Relaxed surfaces of Y3NiRh2 (Cmcm)

Miller indices refer to the conventional cell with roughly a = 3.8 Å, b = 10.6 Å, c = 12.4 Å. A slab's termination, or an adsorbate's site, needn't be the most stable one. Unless it was free, the lattice is the bulk crystal's, which may come from another functional.

A (010) slab (4 Ni, 8 Rh and 12 Y atoms), relaxed in r2SCAN:
24
Lattice="3.8654 0 0 0 12.1755 0 0 0 23.7786" pbc="T T F"
Y 0 3.044 7.643
Y 0 7.055 7.81
Y 0 11.208 7.81
Rh 1.933 1.119 8.435
Rh 1.933 4.969 8.435
Ni 1.933 9.132 8.524
Ni 1.933 3.044 10.025
Rh 1.933 7.157 10.077
Rh 1.933 11.106 10.077
Y 0 1.024 10.721
Y 0 5.063 10.721
Y 0 9.132 10.794
Y 1.933 3.044 12.984
Y 1.933 7.112 13.057
Y 1.933 11.151 13.057
Rh 0 1.069 13.702
Rh 0 5.019 13.702
Ni 0 9.132 13.753
Ni 0 3.044 15.254
Rh 0 7.207 15.343
Rh 0 11.056 15.343
Y 1.933 0.967 15.969
Y 1.933 5.121 15.969
Y 1.933 9.132 16.136

A (041) slab (10 Ni, 20 Rh and 30 Y atoms), relaxed in r2SCAN:
60
Lattice="3.8654 0 0 1.9327 24.9229 0 0 0 28.9827" pbc="T T F"
Y 1.933 21.696 7.911
Ni 3.865 23.866 8.153
Y 1.933 17.8 8.545
Rh 3.865 19.793 8.948
Rh 1.933 1.324 8.963
Y 3.865 3.178 9.052
Y 1.933 14.035 9.518
Rh 3.865 16.149 9.734
Rh 3.865 22.305 10.056
Y 1.933 24.5 10.12
Y 1.933 10.139 10.27
Ni 3.865 12.231 10.624
Y 1.933 6.205 10.799
Ni 3.865 18.315 10.944
Y 1.933 20.422 11.169
Rh 3.865 8.269 11.267
Y 1.933 2.145 11.748
Rh 3.865 4.338 11.676
Rh 3.865 14.42 11.841
Y 1.933 16.534 12.059
Rh 3.865 10.652 12.568
Y 3.865 22.993 12.824
Y 1.933 12.69 12.927
Ni 3.865 0.298 12.968
Ni 3.865 6.543 13.079
Y 1.933 8.698 13.495
Y 3.865 18.973 13.821
Rh 3.865 2.626 13.988
Rh 1.933 21.077 14.006
Y 1.933 4.734 14.149
Y 3.865 15.078 14.834
Rh 1.933 17.186 14.995
Rh 1.933 23.658 14.977
Y 1.933 0.839 15.162
Y 3.865 11.114 15.488
Ni 1.933 13.269 15.903
Ni 1.933 19.514 16.014
Y 3.865 7.122 16.055
Y 3.865 21.742 16.159
Rh 1.933 9.16 16.415
Y 3.865 3.278 16.924
Rh 1.933 5.392 17.142
Y 3.865 17.667 17.234
Rh 1.933 15.474 17.307
Rh 1.933 11.543 17.716
Y 1.933 24.313 17.814
Ni 1.933 1.497 18.039
Y 3.865 13.607 18.184
Ni 1.933 7.581 18.359
Y 3.865 9.673 18.713
Y 1.933 20.235 18.863
Rh 3.865 22.43 18.927
Rh 1.933 3.663 19.249
Y 3.865 5.778 19.464
Y 1.933 16.634 19.931
Rh 1.933 0.019 20.035
Rh 3.865 18.488 20.02
Y 3.865 2.012 20.438
Ni 3.865 20.869 20.83
Y 1.933 23.039 21.071

A (113) slab (8 Ni, 16 Rh and 24 Y atoms), relaxed in r2SCAN:
48
Lattice="5.6497 0 0 -1.6828 16.3395 0 0 0 24.4182" pbc="T T F"
Rh 0.173 2.227 7.907
Y 1.33 4.883 7.926
Ni 1.306 7.749 7.917
Y 2.727 10.4 7.924
Rh 2.769 13.206 7.917
Y -1.524 15.78 7.923
Y 2.907 1.698 8.5
Y 4.1 7.113 8.458
Y -0.097 12.54 8.495
Rh -0.237 9.629 8.565
Rh 4.068 4.304 8.661
Ni 1.201 15.068 8.684
Ni 0.041 5.426 10.327
Rh 2.823 16.256 10.294
Rh 1.497 10.873 10.404
Y 0.078 2.541 10.563
Y 1.368 7.983 10.556
Y 2.807 13.414 10.581
Y 2.852 4.763 11.133
Y 4.278 10.153 11.118
Y -0.05 15.632 11.155
Rh 2.9 1.924 11.35
Rh 4.183 7.262 11.257
Ni -0.026 12.724 11.313
Ni 4.353 2.999 13.105
Rh 1.427 13.799 13.068
Rh 0.145 8.461 13.161
Y 4.378 0.091 13.264
Y 0.049 5.57 13.3
Y 1.475 10.96 13.285
Y 1.521 2.309 13.837
Y 2.96 7.74 13.862
Y 4.25 13.182 13.856
Rh 2.83 4.85 14.014
Ni 4.286 10.297 14.091
Rh -0.178 15.807 14.124
Ni 3.126 0.655 15.734
Rh 0.26 11.419 15.757
Y 4.425 3.183 15.924
Rh 4.564 6.094 15.853
Y 1.42 14.025 15.918
Y 0.227 8.61 15.96
Rh 1.558 2.517 16.501
Y 1.6 5.323 16.494
Ni 3.021 7.974 16.502
Y 2.997 10.84 16.492
Rh 4.154 13.496 16.511
Y -1.481 16.282 16.495
